Relaxed crystal structures

Ho2Ru3Ge5 (Ibam), relaxed in r2SCAN:
{"group": "Ibam", "cell": {"a": 9.781, "b": 12.406, "c": 5.723}, "sites": [["Ho", "8j", 0.231, 0.3603, 0], ["Ru", "4a", 0, 0, 0.25], ["Ru", "8j", 0.0918, 0.6475, 0], ["Ge", "4b", 0.5, 0, 0.25], ["Ge", "8g", 0, 0.2072, 0.25], ["Ge", "8j", 0.1752, 0.0882, 0]]}

CeRuGe5 (I4/mcm), relaxed in r2SCAN:
{"group": "I4/mcm", "cell": {"a": 6.152, "c": 13.744}, "sites": [["Ce", "4c", 0, 0, 0], ["Ru", "4a", 0, 0, 0.25], ["Ge", "4d", 0, 0.5, 0], ["Ge", "16l", 0.1555, 0.6555, 0.1702]]}

CeRuGe5 (C2/m), relaxed in r2SCAN:
{"group": "C2/m", "cell": {"a": 11.407, "b": 5.709, "c": 8.681, "beta": 104.05}, "sites": [["Ce", "4i", 0.4383, 0, 0.208], ["Ru", "2a", 0, 0, 0], ["Ru", "2c", 0, 0, 0.5], ["Ge", "4i", 0.1225, 0, 0.7877], ["Ge", "8j", 0.1446, 0.2693, 0.4377], ["Ge", "8j", 0.169, 0.2552, 0.1535]]}

LuRuGe2 (Pbam), relaxed in r2SCAN:
{"group": "Pbam", "cell": {"a": 9.537, "b": 10.516, "c": 8.202}, "sites": [["Lu", "4g", 0.1635, 0.1776, 0], ["Lu", "8i", 0.1785, 0.4485, 0.2476], ["Ru", "4e", 0, 0, 0.2487], ["Ru", "8i", 0.0832, 0.7363, 0.252], ["Ge", "4g", 0.0384, 0.6157, 0], ["Ge", "4g", 0.1297, 0.8946, 0], ["Ge", "4h", 0.041, 0.6143, 0.5], ["Ge", "4h", 0.1184, 0.8978, 0.5], ["Ge", "8i", 0.1607, 0.1786, 0.3471]]}
